Relaxed point defects in BiScO4 (P2/c)

Each is one defect in a periodic cell, named by the atoms that it adds and removes. Nearby atoms may have rearranged, and its site needn't be the most stable one. Unless it was free, the lattice is the bulk crystal's, which may come from another functional.

Bi in place of one O atom (Bi17O63Sc16, charge +1), loosely relaxed in r2SCAN:
96
Lattice="9.8075 -5.8033 0.0175 -9.8075 -5.8033 -0.0175 0.2605 -5.8033 -10.6436" pbc="T T T"
O -5.9 -9.58 -10.393
O -1.32 -9.073 -10.417
O -5.701 -12.367 -10.257
O -0.91 -6.4 -10.266
O -1.093 -15.143 -10.237
O -0.754 -12.282 -10.136
O 4.114 -12.348 -10.147
O 3.646 -9.652 -10.103
Sc 2.902 -14.073 -9.416
Sc -2.375 -7.665 -9.43
Bi 0.193 -16.429 -9.297
Sc -2.149 -13.56 -9.296
Bi -4.57 -10.75 -9.324
Bi 5.393 -10.565 -9.335
Sc 2.685 -7.702 -9.253
Bi 2.33 -11.254 -9.242
Bi -0.375 -10.221 -9.022
O 1.538 -15.156 -8.36
O -3.569 -12.317 -8.365
O -3.417 -9.274 -8.448
O 1.308 -6.452 -8.367
O 6.251 -12.192 -8.281
O 1.739 -9.347 -8.329
O 6.455 -9.241 -8.323
O -1.097 -8.253 -7.714
O -1.209 -14.074 -7.594
O -5.804 -10.968 -7.601
O 3.975 -10.932 -7.634
O -6.167 -8.023 -7.553
O -0.999 -5.276 -7.599
O 3.785 -8.063 -7.525
O -1.373 -11.108 -7.39
Bi 0.235 -12.719 -6.758
Bi 0.1 -6.862 -6.657
Sc 7.541 -9.67 -6.583
Sc -2.405 -9.641 -6.582
Bi -4.798 -6.794 -6.606
Bi 5.08 -6.801 -6.579
Sc -7.22 -9.705 -6.55
Sc 2.679 -9.55 -6.492
O 6.101 -10.963 -5.722
O 1.343 -10.907 -5.708
O -3.473 -8.057 -5.716
O 1.445 -8.088 -5.719
O 6.389 -8.108 -5.701
O 1.226 -5.249 -5.708
O -3.631 -11.013 -5.638
O -8.32 -8.263 -5.636
O -1.08 -6.393 -4.965
O -0.856 -12.311 -4.927
O -1.24 -9.263 -4.908
O -6.068 -9.23 -4.895
O -5.981 -6.32 -4.932
O 3.841 -6.324 -4.898
O -1.252 -3.503 -4.861
O 3.745 -9.171 -4.824
Bi 0.104 -10.608 -4.068
Bi -4.818 -10.54 -3.956
Bi 5.001 -10.549 -3.963
Sc -7.304 -7.7 -4.023
Sc -2.334 -7.736 -3.97
Sc 2.499 -7.671 -3.968
Sc 7.493 -7.656 -4.01
Bi 0.068 -4.787 -3.986
O 1.344 -9.253 -3.105
O 6.256 -9.195 -3.096
O -3.662 -6.373 -3.08
O 1.146 -6.408 -3.056
O 6.096 -6.37 -3.056
O 1.361 -3.455 -3.082
O 1.293 -12.121 -2.964
O -3.503 -9.247 -3.044
O -1.075 -11.023 -2.32
O -6.149 -8.139 -2.275
O -5.932 -5.231 -2.258
O -1.104 -5.214 -2.262
O -1.287 -2.303 -2.282
O -1.3 -8.097 -2.196
O 3.528 -8.141 -2.243
O 3.805 -5.193 -2.213
Sc 2.414 -9.783 -1.467
Sc -2.367 -9.696 -1.365
Bi -4.798 -6.891 -1.367
Bi 4.878 -6.862 -1.407
Sc -2.481 -3.864 -1.444
Sc 2.438 -3.776 -1.436
Bi 0.027 -6.81 -1.273
Bi 0.024 -1.031 -1.338
O 1.196 -5.157 -0.553
O 6.092 -8.168 -0.463
O 1.128 -11.013 -0.362
O -3.644 -8.282 -0.354
O 1.409 -8.111 -0.373
O -3.641 -5.33 -0.395
O 6.124 -5.323 -0.412
O 1.357 -2.301 -0.371

Bi in place of one O atom (Bi17O63Sc16, charge +3), loosely relaxed in r2SCAN:
96
Lattice="9.8075 -5.8033 0.0175 -9.8075 -5.8033 -0.0175 0.2605 -5.8033 -10.6436" pbc="T T T"
O -1.043 -8.935 -10.506
O -5.838 -9.579 -10.392
O -1.007 -15.042 -10.253
O -5.664 -12.391 -10.255
O 8.889 -12.101 -10.317
O 4.075 -12.351 -10.156
O 3.51 -9.662 -10.047
O -0.646 -12.068 -9.904
Sc -2.366 -7.481 -9.485
Sc 2.95 -14.099 -9.388
Bi -4.527 -10.791 -9.351
Bi 0.226 -16.388 -9.307
Sc -2.143 -13.569 -9.281
Bi 2.177 -11.344 -9.322
Bi 5.28 -10.554 -9.298
Sc 2.652 -7.679 -9.33
Bi -0.714 -10.077 -8.934
O -3.071 -9.458 -8.592
O 1.323 -9.54 -8.455
O 1.286 -6.468 -8.394
O 1.569 -15.154 -8.325
O -3.496 -12.295 -8.305
O 6.184 -12.212 -8.276
O 6.457 -9.264 -8.346
O -1.16 -8.199 -7.733
O -1.234 -14.06 -7.576
O -5.756 -10.99 -7.625
O 3.86 -10.974 -7.648
O 3.703 -8.112 -7.595
O -1.016 -5.28 -7.648
O -6.058 -8.129 -7.549
O -1.136 -11.011 -7.24
Bi 0.322 -12.811 -6.744
Bi 0.092 -6.832 -6.662
Sc 7.53 -9.692 -6.589
Bi 5.037 -6.859 -6.6
Bi -4.831 -6.785 -6.584
Sc -7.166 -9.762 -6.523
Sc -2.468 -9.617 -6.465
Sc 2.599 -9.584 -6.529
O 1.405 -8.113 -5.755
O 1.376 -10.969 -5.692
O 6.061 -10.952 -5.737
O 6.34 -8.146 -5.703
O -3.474 -8.045 -5.704
O 1.227 -5.263 -5.709
O -3.626 -11.059 -5.635
O -8.264 -8.318 -5.619
O -0.852 -12.312 -4.966
O -1.105 -6.367 -4.982
O -6.036 -9.255 -4.87
O -1.238 -9.243 -4.887
O 3.686 -9.2 -4.88
O -5.982 -6.339 -4.903
O 3.829 -6.335 -4.924
O -1.242 -3.492 -4.878
Bi 0.116 -10.615 -4.087
Bi 4.974 -10.529 -3.969
Sc -7.282 -7.716 -3.998
Sc 2.474 -7.681 -3.985
Sc 7.489 -7.647 -4.039
Bi 0.066 -4.783 -3.987
Bi -4.796 -10.565 -3.935
Sc -2.329 -7.714 -3.937
O 1.341 -9.253 -3.102
O 6.262 -9.198 -3.102
O -3.664 -6.355 -3.101
O 1.117 -6.423 -3.063
O 1.353 -3.457 -3.077
O 1.302 -12.118 -2.986
O -3.472 -9.261 -3.025
O 6.108 -6.381 -3.023
O -1.059 -10.999 -2.336
O -6.117 -8.157 -2.276
O 3.549 -8.15 -2.263
O -1.118 -5.207 -2.252
O -1.304 -2.274 -2.292
O -5.917 -5.23 -2.242
O 3.823 -5.2 -2.19
O -1.344 -8.046 -2.11
Sc 2.429 -9.775 -1.473
Sc -2.474 -3.838 -1.47
Bi -4.766 -6.904 -1.388
Bi 4.878 -6.876 -1.385
Sc 2.452 -3.77 -1.448
Bi 0.038 -1.007 -1.371
Sc -2.374 -9.732 -1.324
Bi 0.021 -6.771 -1.261
O 1.144 -5.11 -0.591
O 1.165 -11.003 -0.354
O 6.134 -8.178 -0.431
O -3.561 -5.36 -0.391
O 1.399 -2.252 -0.435
O -3.651 -8.297 -0.333
O 1.411 -8.052 -0.338
O 6.121 -5.369 -0.314

Bi in place of one O atom (Bi17O63Sc16, charge +5), loosely relaxed in r2SCAN:
96
Lattice="9.8075 -5.8033 0.0175 -9.8075 -5.8033 -0.0175 0.2605 -5.8033 -10.6436" pbc="T T T"
O -1.025 -8.942 -10.494
O -5.793 -9.574 -10.393
O 8.892 -12.109 -10.316
O -1.015 -15.031 -10.236
O -5.663 -12.399 -10.249
O 4.08 -12.342 -10.125
O 3.521 -9.68 -10.037
O -0.655 -12.059 -9.937
Sc -2.334 -7.5 -9.472
Sc 2.972 -14.105 -9.385
Bi 0.236 -16.394 -9.329
Sc -2.141 -13.535 -9.331
Bi 2.19 -11.373 -9.32
Bi -4.52 -10.808 -9.337
Bi 5.295 -10.536 -9.266
Sc 2.653 -7.69 -9.326
Bi -0.685 -10.109 -8.938
O -2.997 -9.532 -8.577
O 1.607 -15.188 -8.364
O 1.332 -9.566 -8.445
O 1.283 -6.484 -8.399
O -3.497 -12.326 -8.294
O 6.219 -12.195 -8.273
O 6.515 -9.249 -8.323
O -5.793 -11.055 -7.654
O -1.127 -8.254 -7.71
O -1.006 -5.279 -7.664
O -1.045 -14.037 -7.603
O 3.876 -10.991 -7.646
O -5.952 -8.207 -7.586
O 3.69 -8.171 -7.575
O -1.081 -11.157 -7.255
Bi 0.11 -6.829 -6.663
Sc -7.141 -9.788 -6.601
Sc 7.529 -9.748 -6.574
Bi 5.024 -6.891 -6.601
Bi -4.806 -6.812 -6.606
Sc -2.44 -9.644 -6.452
Sc 2.57 -9.63 -6.528
Bi -0.035 -12.849 -6.309
O 1.194 -11.106 -5.757
O -8.209 -8.117 -5.806
O -3.689 -11.023 -5.679
O 6.075 -10.959 -5.725
O -3.441 -8.061 -5.716
O 1.398 -8.145 -5.739
O 6.403 -8.131 -5.733
O 1.233 -5.224 -5.728
O 8.712 -9.113 -4.963
O -1.134 -6.286 -5.02
O 3.802 -12.121 -4.948
O -6.085 -9.238 -4.913
O -1.2 -9.197 -4.892
O 3.662 -9.23 -4.887
O 3.83 -6.338 -4.932
O -1.138 -12.134 -4.754
Bi 4.944 -10.56 -3.973
Bi -4.82 -10.54 -3.952
Bi 0.093 -10.523 -3.984
Sc -7.237 -7.689 -3.998
Sc 2.501 -7.656 -3.983
Bi 0.066 -4.755 -4.002
Sc -2.332 -7.68 -3.939
Sc 7.344 -7.706 -3.926
O 1.216 -12.16 -3.081
O -3.472 -9.254 -3.052
O 6.268 -9.27 -3.096
O 1.39 -9.235 -3.084
O -3.697 -6.368 -3.108
O 1.119 -6.405 -3.092
O 1.379 -3.427 -3.139
O 6.081 -6.354 -3.003
O -1.037 -10.952 -2.256
O -6.118 -8.154 -2.298
O 3.583 -8.146 -2.267
O -5.964 -5.264 -2.265
O -1.118 -5.196 -2.282
O -1.306 -2.295 -2.281
O 3.799 -5.194 -2.215
O -1.326 -8.046 -2.13
Sc 2.443 -3.769 -1.463
Sc 2.469 -9.752 -1.432
Bi -4.784 -6.898 -1.382
Bi 4.864 -6.844 -1.353
Sc -2.472 -3.853 -1.428
Bi 0.034 -1.018 -1.37
Sc -2.394 -9.708 -1.315
Bi 0.043 -6.772 -1.287
O 1.156 -5.117 -0.58
O 1.18 -11.017 -0.377
O 6.153 -8.147 -0.427
O -3.566 -5.373 -0.385
O 1.41 -2.254 -0.448
O -3.638 -8.266 -0.329
O 1.435 -8.04 -0.345
O 6.093 -5.318 -0.308

Bi in place of one O atom (Bi17O63Sc16, charge -1), loosely relaxed in r2SCAN:
96
Lattice="9.8075 -5.8033 0.0175 -9.8075 -5.8033 -0.0175 0.2605 -5.8033 -10.6436" pbc="T T T"
O -5.876 -9.446 -10.399
O -1.154 -15.176 -10.316
O -1.232 -9.203 -10.274
O -0.882 -6.405 -10.265
O -5.686 -12.252 -10.249
O -0.833 -12.323 -10.227
O 3.94 -12.24 -10.229
O 3.732 -9.307 -10.248
Sc 2.819 -13.869 -9.637
Sc -2.245 -13.603 -9.418
Bi -4.539 -10.63 -9.352
Bi 0.175 -16.362 -9.322
Bi 5.024 -10.593 -9.314
Bi 0.135 -10.403 -9.264
Sc -2.261 -7.666 -9.339
Sc 2.66 -7.687 -9.316
O 1.509 -15.045 -8.466
O 6.28 -12.043 -8.461
O -3.467 -12.194 -8.401
O 6.226 -9.236 -8.39
O -3.427 -9.192 -8.345
O 1.381 -6.296 -8.336
O 1.668 -9.074 -8.242
O -1.224 -14.361 -7.884
O 3.487 -13.84 -7.716
O -1.023 -5.344 -7.65
O -5.756 -10.902 -7.636
O -1.062 -8.177 -7.648
O 3.837 -7.945 -7.577
O -1.054 -11.15 -7.458
O 3.779 -10.929 -7.513
Bi 2.027 -12.222 -7.267
Sc 7.387 -9.849 -6.799
Sc -7.198 -9.707 -6.71
Bi 0.168 -6.818 -6.677
Sc -2.162 -9.685 -6.631
Sc 2.704 -9.309 -6.55
Bi -4.546 -7.036 -6.591
Bi 5.167 -6.735 -6.644
Bi -0.654 -13.025 -6.344
O 6.709 -7.931 -5.872
O 1.659 -13.778 -5.798
O 1.195 -5.08 -5.771
O -3.591 -10.952 -5.72
O 1.446 -10.831 -5.722
O 6.158 -10.955 -5.642
O -3.156 -8.251 -5.596
O 1.522 -7.924 -5.628
O -6.037 -9.211 -5.013
O 8.597 -9.207 -4.984
O -1.043 -6.342 -4.986
O 3.911 -6.3 -4.963
O -1.026 -9.229 -4.909
O 3.896 -9.045 -4.869
O -6.004 -6.329 -4.894
O -1.24 -12.058 -4.467
Bi 0.168 -10.578 -3.984
Bi 4.949 -10.597 -3.99
Bi -4.792 -10.516 -4.013
Sc -7.213 -7.731 -3.988
Bi 0.049 -4.757 -4.009
Sc -2.256 -7.719 -3.942
Sc 2.611 -7.602 -3.898
Sc 7.344 -7.765 -3.842
O 1.541 -9.289 -3.159
O -3.468 -9.278 -3.08
O -3.704 -6.425 -3.086
O 1.143 -6.392 -3.1
O 1.392 -3.464 -3.13
O 1.278 -12.179 -3.025
O 6.247 -9.295 -3.037
O 6.079 -6.366 -3.028
O -6.165 -8.183 -2.265
O -5.96 -5.247 -2.25
O -1.148 -5.211 -2.316
O 3.745 -5.244 -2.344
O -1.228 -8.17 -2.23
O 3.586 -8.122 -2.169
O -1.27 -2.341 -2.246
O -0.902 -10.896 -2.132
Sc 2.434 -9.814 -1.428
Sc -2.429 -9.745 -1.373
Bi -4.849 -6.877 -1.367
Sc 2.417 -3.914 -1.351
Bi 0.018 -6.819 -1.314
Bi 4.896 -6.796 -1.326
Sc -2.438 -3.862 -1.333
Bi 0.036 -1.027 -1.332
O 1.28 -8.271 -0.507
O -3.584 -8.201 -0.48
O 1.16 -5.275 -0.484
O 6.191 -8.094 -0.415
O -3.671 -5.274 -0.427
O 5.929 -5.165 -0.437
O 1.289 -2.369 -0.402
O -8.587 -5.303 -0.33

Bi in place of one O atom (Bi17O63Sc16, charge -3), loosely relaxed in r2SCAN:
96
Lattice="9.8075 -5.8033 0.0175 -9.8075 -5.8033 -0.0175 0.2605 -5.8033 -10.6436" pbc="T T T"
O -0.778 -6.504 -10.38
O -1.19 -15.037 -10.287
O 4.047 -12.228 -10.28
O -1.101 -9.293 -10.259
O 3.833 -9.268 -10.26
O -5.837 -9.23 -10.284
O -5.754 -12.212 -10.203
O -0.937 -12.151 -10.241
Bi 0.391 -16.411 -9.747
Sc -2.217 -13.511 -9.387
Bi 0.258 -10.61 -9.377
Sc -2.205 -7.654 -9.386
Sc 2.71 -13.429 -9.327
Bi -4.624 -10.553 -9.344
Bi 5.082 -10.586 -9.313
Sc 2.642 -7.764 -9.291
O 1.279 -12.243 -8.417
O -3.485 -12.131 -8.403
O 6.323 -12.053 -8.424
O 1.517 -9.286 -8.355
O 6.282 -9.181 -8.434
O -3.476 -9.134 -8.38
O 1.379 -6.438 -8.326
O -5.803 -11.103 -7.664
O 3.835 -10.989 -7.677
O -6.733 -8.67 -7.739
O -0.96 -10.8 -7.627
O 3.775 -8.139 -7.574
O -1.195 -8.039 -7.649
O -1.429 -13.925 -7.549
O -0.958 -5.146 -7.497
Bi 0.403 -14.975 -7.128
Sc 7.248 -9.804 -6.774
Sc -2.307 -9.553 -6.667
Bi -4.854 -6.997 -6.689
Bi 5.125 -6.863 -6.714
Bi 0.142 -6.836 -6.689
Sc 2.638 -9.645 -6.624
Bi 0.091 -12.189 -6.4
Sc -6.775 -9.986 -6.251
O -3.641 -10.984 -5.816
O 1.229 -5.102 -5.799
O 6.085 -11.072 -5.715
O 6.32 -8.181 -5.705
O -3.319 -8.114 -5.685
O 1.551 -7.984 -5.74
O -8.134 -8.347 -5.565
O 1.234 -10.668 -5.477
O 8.771 -9.239 -5.141
O 3.826 -6.176 -5.062
O -1.117 -9.129 -5.028
O 3.76 -12.083 -4.872
O 3.745 -9.166 -4.894
O -0.966 -6.365 -4.93
O -5.82 -9.139 -4.77
O -1.242 -11.913 -4.663
Sc 7.498 -7.769 -4.053
Bi -4.649 -10.632 -3.97
Bi 4.967 -10.589 -4.005
Sc -7.229 -7.681 -3.951
Sc -2.341 -7.678 -4.013
Sc 2.578 -7.643 -4.005
Bi 0.095 -4.762 -3.922
Bi -0.051 -10.315 -3.748
O 1.109 -12.197 -3.226
O 1.345 -6.249 -3.184
O -3.42 -9.321 -3.107
O 6.366 -9.345 -3.13
O 6.124 -6.525 -3.102
O -3.744 -6.428 -3.06
O 1.37 -3.417 -2.984
O 1.441 -9.124 -2.949
O -1.221 -8.422 -2.469
O -1.245 -2.452 -2.373
O -1.131 -5.28 -2.333
O -5.966 -5.172 -2.254
O 3.906 -5.221 -2.278
O -6.23 -8.109 -2.189
O 3.605 -8.064 -2.214
O -1.043 -11.049 -2.056
Bi 0.113 -1.195 -1.479
Sc -2.377 -3.956 -1.358
Sc -2.448 -9.662 -1.313
Sc 2.563 -9.668 -1.282
Bi 0.097 -7.051 -1.326
Bi -4.914 -6.814 -1.331
Bi 4.985 -6.848 -1.323
Sc 2.492 -3.953 -1.319
O -8.439 -5.451 -0.716
O -3.578 -8.094 -0.49
O 6.308 -8.141 -0.469
O -3.753 -5.209 -0.431
O 1.244 -5.24 -0.354
O 6.036 -5.224 -0.42
O 1.319 -2.439 -0.382
O 1.306 -8.538 -0.026

Bi in place of one O atom (Bi17O63Sc16, charge +2, atomic moments summing to 0.9 μB), loosely relaxed in r2SCAN:
96
Lattice="9.8075 -5.8033 0.0175 -9.8075 -5.8033 -0.0175 0.2605 -5.8033 -10.6436" pbc="T T T"
O -1.169 -8.943 -10.5
O -5.874 -9.591 -10.398
O -0.931 -6.336 -10.297
O -1.053 -15.092 -10.242
O -5.678 -12.384 -10.248
O 4.096 -12.359 -10.15
O 3.59 -9.662 -10.08
O -0.696 -12.209 -10.035
Sc 2.923 -14.104 -9.403
Sc -2.377 -7.591 -9.448
Bi 0.204 -16.411 -9.3
Sc -2.138 -13.56 -9.286
Bi 2.29 -11.319 -9.279
Bi -4.545 -10.766 -9.336
Bi 5.352 -10.551 -9.322
Sc 2.663 -7.695 -9.297
Bi -0.482 -10.121 -8.995
O -3.262 -9.351 -8.517
O 1.561 -9.435 -8.391
O 1.291 -6.467 -8.383
O 1.552 -15.164 -8.337
O -3.523 -12.295 -8.326
O 6.22 -12.195 -8.283
O 6.457 -9.242 -8.33
O -1.122 -8.231 -7.725
O -1.219 -14.065 -7.579
O -5.784 -10.981 -7.614
O 3.922 -10.946 -7.647
O 3.737 -8.089 -7.566
O -1.007 -5.277 -7.615
O -6.125 -8.068 -7.55
O -1.239 -11.068 -7.313
Bi 0.296 -12.774 -6.756
Bi 0.093 -6.848 -6.656
Sc 7.535 -9.681 -6.585
Bi -4.813 -6.79 -6.599
Bi 5.053 -6.83 -6.593
Sc -7.192 -9.739 -6.529
Sc -2.437 -9.63 -6.54
Sc 2.641 -9.565 -6.506
O 6.081 -10.96 -5.73
O 1.362 -10.938 -5.702
O -3.468 -8.052 -5.719
O 1.427 -8.099 -5.735
O 6.356 -8.13 -5.707
O 1.227 -5.261 -5.7
O -3.627 -11.038 -5.643
O -8.295 -8.301 -5.616
O -0.848 -12.317 -4.953
O -1.087 -6.388 -4.963
O -1.241 -9.257 -4.903
O -6.048 -9.24 -4.881
O -5.982 -6.332 -4.921
O 3.833 -6.329 -4.912
O -1.254 -3.506 -4.867
O 3.713 -9.186 -4.849
Bi 0.107 -10.613 -4.08
Bi 4.987 -10.542 -3.966
Sc -7.293 -7.706 -4.003
Sc -2.332 -7.734 -3.955
Sc 2.48 -7.674 -3.97
Sc 7.489 -7.649 -4.036
Bi 0.063 -4.787 -3.978
Bi -4.806 -10.555 -3.947
O 1.339 -9.252 -3.107
O 6.255 -9.194 -3.102
O -3.665 -6.369 -3.091
O 1.355 -3.457 -3.075
O 1.291 -12.119 -2.97
O -3.491 -9.256 -3.035
O 1.141 -6.403 -3.033
O 6.097 -6.379 -3.044
O -1.074 -11.011 -2.333
O -6.138 -8.152 -2.267
O 3.54 -8.151 -2.256
O -5.928 -5.236 -2.252
O -1.297 -2.285 -2.31
O -1.32 -8.071 -2.156
O -1.114 -5.208 -2.249
O 3.805 -5.203 -2.205
Sc 2.415 -9.785 -1.474
Sc -2.48 -3.845 -1.463
Bi -4.784 -6.898 -1.375
Bi 4.875 -6.872 -1.4
Sc 2.437 -3.778 -1.439
Bi 0.015 -1.021 -1.351
Sc -2.366 -9.708 -1.345
Bi 0.016 -6.79 -1.248
O 1.133 -5.101 -0.525
O 1.138 -11.008 -0.359
O 6.105 -8.175 -0.446
O 1.422 -8.079 -0.357
O -3.6 -5.339 -0.395
O 6.111 -5.335 -0.382
O 1.375 -2.272 -0.403
O -3.646 -8.286 -0.34

Bi in place of one O atom (Bi17O63Sc16, charge +4, atomic moments summing to 0.9 μB), loosely relaxed in r2SCAN:
96
Lattice="9.8075 -5.8033 0.0175 -9.8075 -5.8033 -0.0175 0.2605 -5.8033 -10.6436" pbc="T T T"
O -1.035 -8.922 -10.515
O -5.824 -9.58 -10.396
O -5.657 -12.394 -10.255
O 8.889 -12.094 -10.319
O -1.014 -15.034 -10.249
O 4.067 -12.347 -10.141
O 3.514 -9.672 -10.037
O -0.65 -12.061 -9.91
Sc -2.356 -7.478 -9.485
Sc 2.955 -14.105 -9.393
Bi -4.519 -10.794 -9.354
Bi 0.229 -16.383 -9.314
Sc -2.151 -13.549 -9.316
Bi 2.183 -11.358 -9.303
Bi 5.285 -10.546 -9.286
Sc 2.653 -7.675 -9.335
Bi -0.696 -10.073 -8.952
O -3.038 -9.483 -8.595
O 1.33 -9.54 -8.456
O 1.288 -6.464 -8.396
O 1.574 -15.154 -8.332
O -3.49 -12.299 -8.301
O 6.192 -12.205 -8.274
O 6.472 -9.25 -8.339
O -1.147 -8.214 -7.731
O -1.017 -5.278 -7.654
O -1.178 -14.05 -7.589
O -5.758 -11.001 -7.637
O 3.868 -10.973 -7.648
O -6.039 -8.144 -7.56
O 3.699 -8.121 -7.591
O -1.101 -11.045 -7.258
Bi 0.099 -6.828 -6.665
Bi 0.191 -12.799 -6.585
Sc -7.151 -9.778 -6.558
Sc 7.523 -9.715 -6.58
Bi 5.038 -6.866 -6.602
Bi -4.824 -6.797 -6.591
Sc -2.457 -9.627 -6.469
Sc 2.596 -9.582 -6.538
O 1.401 -8.124 -5.75
O 1.318 -11.014 -5.735
O 6.067 -10.959 -5.733
O -8.258 -8.267 -5.659
O -3.465 -8.058 -5.713
O 6.356 -8.147 -5.714
O 1.229 -5.247 -5.716
O -3.637 -11.053 -5.645
O -1.107 -6.356 -4.99
O -0.933 -12.272 -4.884
O -6.054 -9.251 -4.887
O -1.228 -9.242 -4.892
O 3.673 -9.216 -4.883
O -5.988 -6.335 -4.921
O 3.829 -6.333 -4.933
O -1.22 -3.461 -4.899
Bi 0.106 -10.587 -4.047
Bi 4.966 -10.539 -3.971
Sc -7.251 -7.706 -3.981
Sc 2.484 -7.669 -3.987
Sc 7.435 -7.674 -3.997
Bi 0.065 -4.779 -3.989
Bi -4.803 -10.559 -3.941
Sc -2.329 -7.709 -3.939
O 1.358 -9.249 -3.105
O 6.253 -9.214 -3.093
O -3.67 -6.359 -3.106
O 1.123 -6.415 -3.066
O 1.366 -3.45 -3.101
O 1.285 -12.124 -3.012
O -3.476 -9.258 -3.033
O 6.097 -6.373 -3.013
O -1.053 -10.987 -2.31
O -6.117 -8.161 -2.276
O 3.553 -8.149 -2.264
O -5.929 -5.245 -2.251
O -1.113 -5.203 -2.253
O -1.305 -2.281 -2.288
O 3.815 -5.199 -2.198
O -1.339 -8.049 -2.117
Sc 2.442 -9.775 -1.463
Sc -2.474 -3.843 -1.459
Bi -4.767 -6.902 -1.389
Bi 4.867 -6.868 -1.373
Sc 2.446 -3.779 -1.45
Bi 0.037 -1.012 -1.369
Sc -2.381 -9.728 -1.321
Bi 0.028 -6.775 -1.267
O 1.15 -5.119 -0.569
O 1.171 -11.009 -0.359
O 6.133 -8.169 -0.427
O -3.553 -5.372 -0.39
O 1.403 -2.255 -0.441
O -3.649 -8.29 -0.334
O 1.415 -8.057 -0.341
O 6.11 -5.357 -0.305

Bi in place of one O atom (Bi17O63Sc16, charge -2, atomic moments summing to 0.9 μB), loosely relaxed in r2SCAN:
96
Lattice="9.8075 -5.8033 0.0175 -9.8075 -5.8033 -0.0175 0.2605 -5.8033 -10.6436" pbc="T T T"
O -0.79 -6.464 -10.369
O -1.199 -15.045 -10.254
O 4.048 -12.227 -10.299
O -0.95 -12.144 -10.265
O -5.938 -9.265 -10.266
O -1.105 -9.267 -10.267
O -5.759 -12.212 -10.205
O 3.809 -9.283 -10.249
Bi 0.397 -16.405 -9.72
Sc -2.24 -13.522 -9.369
Bi 0.251 -10.567 -9.388
Sc -2.22 -7.639 -9.368
Sc 2.713 -13.41 -9.342
Bi 5.082 -10.59 -9.319
Bi -4.649 -10.544 -9.335
Sc 2.647 -7.753 -9.295
O 1.279 -12.207 -8.489
O -3.498 -12.126 -8.399
O 6.334 -12.037 -8.418
O 1.516 -9.271 -8.362
O 6.265 -9.177 -8.431
O -3.484 -9.132 -8.374
O 1.372 -6.434 -8.324
O -5.815 -11.094 -7.651
O 3.829 -11.004 -7.694
O -6.728 -8.627 -7.737
O -1.431 -13.956 -7.551
O -0.965 -10.811 -7.65
O -1.187 -8.059 -7.646
O 3.774 -8.131 -7.577
O -0.962 -5.171 -7.486
Bi 0.379 -15.002 -7.063
Sc 7.223 -9.821 -6.78
Sc -2.296 -9.559 -6.654
Bi -4.853 -7.011 -6.682
Bi 0.148 -6.856 -6.683
Bi 5.119 -6.856 -6.707
Sc 2.656 -9.649 -6.64
Bi 0.114 -12.229 -6.483
Sc -6.774 -9.957 -6.248
O -3.617 -10.994 -5.806
O 1.253 -5.144 -5.752
O 6.087 -11.079 -5.702
O 6.314 -8.186 -5.709
O -3.293 -8.119 -5.676
O 1.549 -8.009 -5.738
O 1.256 -10.71 -5.533
O -8.124 -8.375 -5.538
O 8.773 -9.267 -5.145
O -1.121 -9.156 -4.965
O 3.838 -6.177 -5.044
O 3.762 -12.085 -4.864
O 3.744 -9.171 -4.901
O -0.956 -6.379 -4.916
O -5.785 -9.13 -4.773
O -1.198 -11.96 -4.713
Sc 7.506 -7.775 -4.07
Bi -4.62 -10.622 -3.972
Bi 4.967 -10.59 -4.002
Sc -2.34 -7.672 -4.003
Sc 2.585 -7.661 -4.011
Sc -7.209 -7.691 -3.947
Bi 0.1 -4.781 -3.908
Bi 0.012 -10.399 -3.807
O 1.129 -12.223 -3.207
O -3.39 -9.31 -3.084
O 6.38 -9.345 -3.137
O 6.153 -6.511 -3.101
O 1.289 -6.328 -3.088
O 1.442 -9.158 -2.999
O -3.736 -6.42 -3.048
O 1.398 -3.459 -2.994
O -1.237 -8.29 -2.356
O -1.242 -2.442 -2.371
O -1.128 -5.272 -2.303
O -5.968 -5.176 -2.255
O 3.906 -5.22 -2.302
O -6.214 -8.117 -2.182
O 3.641 -8.084 -2.244
O -1.037 -11.014 -2.099
Bi 0.098 -1.176 -1.463
Sc -2.404 -3.929 -1.355
Sc -2.434 -9.657 -1.289
Sc 2.554 -9.662 -1.329
Bi 0.055 -6.976 -1.303
Bi -4.905 -6.809 -1.323
Bi 4.987 -6.838 -1.343
Sc 2.513 -3.939 -1.325
O -8.455 -5.425 -0.715
O -3.598 -8.106 -0.463
O 6.286 -8.136 -0.452
O -3.767 -5.187 -0.418
O 1.201 -5.245 -0.409
O 6.035 -5.218 -0.426
O 1.313 -2.436 -0.389
O 1.294 -8.396 -0.169
